Relaxed crystal structures

Zn2V2O7 (P-1), relaxed in r2SCAN:
{"group": "P-1", "cell": {"a": 13.546, "b": 5.435, "c": 5.09, "alpha": 77.71, "beta": 108.65, "gamma": 130.15}, "sites": [["Zn", "2i", 0.4242, 0.6364, 0.4619], ["Zn", "2i", 0.1079, 0.3717, 0.4906], ["V", "2i", 0.3568, 1.0361, 0.9292], ["V", "2i", 0.131, 1.0254, 0.1193], ["O", "2i", 0.2601, 0.1144, 0.0013], ["O", "2i", 0.4536, 1.0239, 0.2367], ["O", "2i", 0.0285, 1.0102, 0.7834], ["O", "2i", 0.4529, 0.3341, 0.7158], ["O", "2i", 0.2565, 0.6834, 0.7773], ["O", "2i", 0.2272, 0.3431, 0.3506], ["O", "2i", 0.0724, 0.6732, 0.2786]]}

Zn2V2O7 (P-1), relaxed in r2SCAN:
{"group": "P-1", "cell": {"a": 5.09, "b": 5.434, "c": 10.574, "alpha": 101.64, "beta": 78.99, "gamma": 77.7}, "sites": [["Zn", "2i", 0.4619, 0.288, 0.0758], ["Zn", "2i", 0.4905, 0.6557, 0.392], ["V", "2i", 0.1191, 0.2632, 0.369], ["V", "2i", 0.9291, 0.8224, 0.1433], ["O", "2i", 0.0006, 0.094, 0.2401], ["O", "2i", 0.2167, 0.5465, 0.5284], ["O", "2i", 0.2842, 0.0718, 0.9529], ["O", "2i", 0.3503, 0.3885, 0.2728], ["O", "2i", 0.7216, 0.9718, 0.5724], ["O", "2i", 0.7632, 0.3831, 0.9535], ["O", "2i", 0.7771, 0.6699, 0.2433]]}

Zn2V2O7 (P-1), relaxed in r2SCAN:
{"group": "P-1", "cell": {"a": 6.561, "b": 6.439, "c": 6.796, "alpha": 108.28, "beta": 73.4, "gamma": 103.77}, "sites": [["Zn", "2i", 0.1767, 0.1774, -0.0656], ["Zn", "2i", 0.827, 0.291, 0.4522], ["V", "2i", 0.6675, 0.2444, 0.0086], ["V", "2i", 0.2789, 0.1564, 0.4159], ["O", "2i", 0.3809, 0.154, 0.095], ["O", "2i", 0.872, 0.188, 0.0998], ["O", "2i", 0.7026, 0.515, 0.071], ["O", "2i", 0.2735, 0.8317, 0.2666], ["O", "2i", 0.8453, 0.9481, 0.3635], ["O", "2i", 0.5228, 0.2663, 0.4466], ["O", "2i", 0.1397, 0.3675, 0.4567]]}

Zn2V2O7 (P-1), relaxed in r2SCAN:
{"group": "P-1", "cell": {"a": 5.84, "b": 6.598, "c": 7.376, "alpha": 112.93, "beta": 90.46, "gamma": 101.8}, "sites": [["Zn", "2i", 0.1254, 0.4175, 0.6305], ["Zn", "2i", 0.1952, 0.7362, 0.0866], ["V", "2i", 0.3257, 0.3102, 0.1812], ["V", "2i", 0.2423, -0.0037, 0.74], ["O", "2i", 0.0529, 0.1566, 0.7224], ["O", "2i", 0.1128, 0.4463, 0.1432], ["O", "2i", 0.1558, 0.7201, 0.5822], ["O", "2i", 0.2434, 0.0212, 0.9969], ["O", "2i", 0.3182, 0.3029, 0.3989], ["O", "2i", 0.3913, 0.5884, 0.8527], ["O", "2i", 0.4853, 0.885, 0.2751]]}

Zn2V2O7 (P-1), relaxed in r2SCAN:
{"group": "P-1", "cell": {"a": 6.511, "b": 6.569, "c": 6.574, "alpha": 104.59, "beta": 73.95, "gamma": 104.19}, "sites": [["Zn", "2i", 0.5745, 0.8373, 0.2675], ["Zn", "2i", 0.8601, 0.2859, 0.4109], ["V", "2i", 0.4002, 0.3109, 0.281], ["V", "2i", 0.1199, 0.8715, 0.1345], ["O", "2i", 0.3163, 0.1112, 0.0593], ["O", "2i", 0.92, 0.2934, 0.0901], ["O", "2i", 0.568, 0.518, 0.1968], ["O", "2i", 0.2481, 0.7794, 0.2782], ["O", "2i", 0.8854, 0.953, 0.2897], ["O", "2i", 0.5304, 0.1838, 0.4014], ["O", "2i", 0.1737, 0.3936, 0.4499]]}

Zn2V2O7 (P-1), relaxed in r2SCAN:
{"group": "P-1", "cell": {"a": 5.306, "b": 7.775, "c": 7.759, "alpha": 70.09, "beta": 107.75, "gamma": 75.96}, "sites": [["Zn", "2i", 0.81, 0.1882, 0.4992], ["Zn", "2i", 0.7826, 0.2728, 0.0648], ["V", "2i", 0.4932, 0.0428, 0.7917], ["V", "2i", 0.1376, 0.4517, 0.3389], ["O", "2i", 0.7716, 0.0267, 0.3412], ["O", "2i", 0.1894, 0.0998, 0.1612], ["O", "2i", 0.5385, 0.1502, 0.9634], ["O", "2i", 0.9762, 0.3378, 0.6395], ["O", "2i", 0.4571, 0.2503, 0.5567], ["O", "2i", 0.8607, 0.3744, 0.2643], ["O", "2i", 0.2594, 0.4976, 0.1627]]}

Zn2V2O7 (P-1), relaxed in r2SCAN:
{"group": "P-1", "cell": {"a": 9.799, "b": 5.047, "c": 5.25, "alpha": 105.27, "beta": 41.41, "gamma": 122.2}, "sites": [["Zn", "2i", 0.226, 0.7628, 0.4003], ["V", "2i", 0.2894, 0.1982, 0.9253], ["O", "1h", 0.5, 0.5, 0.5], ["O", "2i", 0.0981, 0.3214, 0.3249], ["O", "2i", 0.1474, 0.8626, 0.8682], ["O", "2i", 0.4289, 0.1402, 0.9708]]}

Zn2V2O7 (P-1), relaxed in r2SCAN:
{"group": "P-1", "cell": {"a": 5.823, "b": 6.463, "c": 8.044, "alpha": 74.5, "beta": 112.82, "gamma": 79.71}, "sites": [["Zn", "2i", 0.7351, 0.2633, 0.5818], ["Zn", "2i", 0.5551, 0.4237, 0.8531], ["V", "2i", 0.0925, 0.2883, 0.3357], ["V", "2i", 0.2407, 0.1415, 0.0452], ["O", "2i", 0.99, 0.2822, 0.0953], ["O", "2i", 0.9005, 0.8402, 0.18], ["O", "2i", 0.8314, 0.4016, 0.367], ["O", "2i", 0.762, 0.9777, 0.5224], ["O", "2i", 0.6698, 0.5695, 0.6338], ["O", "2i", 0.6197, 0.1388, 0.7997], ["O", "2i", 0.55, 0.6995, 0.9359]]}

Zn2V2O7 (P21/c), relaxed in r2SCAN:
{"group": "P2_1/c", "cell": {"a": 5.044, "b": 9.909, "c": 5.726, "beta": 101.73}, "sites": [["Zn", "4e", 0.838, 0.3148, 0.153], ["V", "4e", 0.3388, 0.3915, 0.6703], ["O", "2b", 0.5, 0.5, 0.5], ["O", "4e", 0.2087, 0.4897, 0.8527], ["O", "4e", 0.0801, 0.3002, 0.4971], ["O", "4e", 0.5837, 0.2867, 0.8245]]}

Zn2V2O7 (P-1), relaxed in r2SCAN:
{"group": "P-1", "cell": {"a": 5.812, "b": 6.582, "c": 7.917, "alpha": 116.39, "beta": 70.14, "gamma": 101.07}, "sites": [["Zn", "2i", 0.8449, 0.2652, 0.4153], ["Zn", "2i", 0.7151, 0.5926, 0.8727], ["V", "2i", 0.6375, 0.0047, 0.7547], ["V", "2i", 0.7577, 0.6865, 0.3156], ["O", "2i", 0.9615, 0.5501, 0.3499], ["O", "2i", 0.8619, 0.6965, 0.1011], ["O", "2i", 0.8248, 0.851, 0.7782], ["O", "2i", 0.7548, 0.978, 0.5], ["O", "2i", 0.6349, 0.1245, 0.2321], ["O", "2i", 0.609, 0.2809, 0.9194], ["O", "2i", 0.5387, 0.415, 0.6471]]}
